Relaxed surfaces of CsBPd15S2 (P1)

Miller indices refer to the conventional cell with roughly a = 4.9 Å, b = 4.9 Å, c = 16.4 Å, alpha = 90.0°, beta = 90.0°, gamma = 120.0°. A slab's termination, or an adsorbate's site, needn't be the most stable one. Unless it was free, the lattice is the bulk crystal's, which may come from another functional.

A (001) slab (2 B, 2 Cs, 30 Pd and 4 S atoms), relaxed in RPBE with the first 32 atoms held:
38
Lattice="4.9876 0 0 0.01 8.6362 0 0 0 33.2878" pbc="T T F"
Pd 3.378 0.039 11.977
Pd 0.886 1.388 11.98
Pd 3.303 2.868 11.974
Pd 0.889 4.357 11.977
Pd 3.385 5.706 11.98
Pd 0.814 7.186 11.974
Pd 4.176 1.405 14.267
Pd 1.711 2.866 14.269
Pd 4.17 4.317 14.268
Pd 1.687 5.723 14.267
Pd 4.21 7.184 14.269
Pd 1.681 8.635 14.268
Pd 2.487 1.425 16.567
Pd 0.042 2.898 16.58
Pd 2.535 4.277 16.571
Pd 4.986 5.743 16.567
Pd 2.541 7.216 16.58
Pd 0.047 8.595 16.571
B 4.184 1.432 17.77
B 1.696 5.75 17.77
Pd 0.873 1.424 19.004
Pd 3.321 2.899 18.993
Pd 0.836 4.279 18.992
Pd 3.372 5.742 19.004
Pd 0.833 7.217 18.993
Pd 3.335 8.597 18.992
Pd 4.255 1.425 21.319
Pd 1.685 2.911 21.321
Pd 4.18 4.256 21.318
Pd 1.766 5.743 21.319
Pd 4.184 7.229 21.321
Pd 1.691 8.574 21.318
Cs 0.041 8.619 8.66
S 0.027 2.895 10.487
S 2.536 7.169 10.462
S 2.556 1.399 22.812
S 0.056 5.761 22.839
Cs 2.549 4.315 24.639

A (001) slab with H added as an adsorbate (2 B, 2 Cs, 1 H, 30 Pd and 4 S atoms), relaxed in RPBE with the first 35 atoms held:
39
Lattice="4.9876 0 0 0.01 8.6362 0 0 0 33.2878" pbc="T T F"
Cs 0.041 8.619 7.41
S 0.027 2.895 9.237
S 2.536 7.169 9.212
Pd 3.378 0.039 10.727
Pd 0.886 1.388 10.73
Pd 3.303 2.868 10.724
Pd 0.889 4.357 10.727
Pd 3.385 5.706 10.73
Pd 0.814 7.186 10.724
Pd 4.176 1.405 13.017
Pd 1.711 2.866 13.019
Pd 4.17 4.317 13.018
Pd 1.687 5.723 13.017
Pd 4.21 7.184 13.019
Pd 1.681 8.635 13.018
Pd 2.487 1.425 15.317
Pd 0.042 2.898 15.33
Pd 2.535 4.277 15.321
Pd 4.986 5.743 15.317
Pd 2.541 7.216 15.33
Pd 0.047 8.595 15.321
B 4.184 1.432 16.52
B 1.696 5.75 16.52
Pd 3.321 2.899 17.743
Pd 0.836 4.279 17.742
Pd 0.833 7.217 17.743
Pd 3.335 8.597 17.742
Pd 0.873 1.424 17.754
Pd 3.372 5.742 17.754
Pd 4.255 1.425 20.069
Pd 1.685 2.911 20.071
Pd 4.18 4.256 20.068
Pd 1.766 5.743 20.069
Pd 4.184 7.229 20.071
Pd 1.691 8.574 20.068
H 2.542 7.168 20.764
S 2.566 1.445 21.583
S 0.045 5.709 21.63
Cs 2.556 4.317 23.437

A (001) slab with H added as an adsorbate (2 B, 2 Cs, 1 H, 30 Pd and 4 S atoms), relaxed in RPBE with the first 35 atoms held:
39
Lattice="4.9876 0 0 0.01 8.6362 0 0 0 33.2878" pbc="T T F"
Cs 0.041 8.619 7.41
S 0.027 2.895 9.237
S 2.536 7.169 9.212
Pd 3.378 0.039 10.727
Pd 0.886 1.388 10.73
Pd 3.303 2.868 10.724
Pd 0.889 4.357 10.727
Pd 3.385 5.706 10.73
Pd 0.814 7.186 10.724
Pd 4.176 1.405 13.017
Pd 1.711 2.866 13.019
Pd 4.17 4.317 13.018
Pd 1.687 5.723 13.017
Pd 4.21 7.184 13.019
Pd 1.681 8.635 13.018
Pd 2.487 1.425 15.317
Pd 0.042 2.898 15.33
Pd 2.535 4.277 15.321
Pd 4.986 5.743 15.317
Pd 2.541 7.216 15.33
Pd 0.047 8.595 15.321
B 4.184 1.432 16.52
B 1.696 5.75 16.52
Pd 3.321 2.899 17.743
Pd 0.836 4.279 17.742
Pd 0.833 7.217 17.743
Pd 3.335 8.597 17.742
Pd 0.873 1.424 17.754
Pd 3.372 5.742 17.754
Pd 4.255 1.425 20.069
Pd 1.685 2.911 20.071
Pd 4.18 4.256 20.068
Pd 1.766 5.743 20.069
Pd 4.184 7.229 20.071
Pd 1.691 8.574 20.068
S 0.061 5.776 21.585
S 2.703 1.634 21.783
H 1.966 0.41 21.888
Cs 2.541 4.581 23.453
